Relaxed point defects in Pd2Al (Cmmm)

Each is one defect in a periodic cell, named by the atoms that it adds and removes. Nearby atoms may have rearranged, and its site needn't be the most stable one. Unless it was free, the lattice is the bulk crystal's, which may come from another functional.

One interstitial H atom (Al4HPd8), relaxed in r2SCAN with the lattice free:
13
Lattice="-0.0007 -4.0301 -3.671 0.0007 4.0301 -3.671 5.9449 6.0462 0" pbc="T T T"
Pd 3.858 2.016 -5.52
Pd 2.027 4.026 -5.52
Pd 5.91 4.016 -5.52
H 5.915 6.044 -5.52
Al 1.856 -2.016 -3.685
Al 1.857 2.014 -3.685
Al 4.029 4.029 -3.685
Pd 5.915 6.044 -3.671
Al 4.03 8.059 -3.685
Pd 3.834 2.009 -1.849
Pd 2.052 4.033 -1.849
Pd 5.92 4.043 -1.849
Pd 5.915 6.044 -0.027
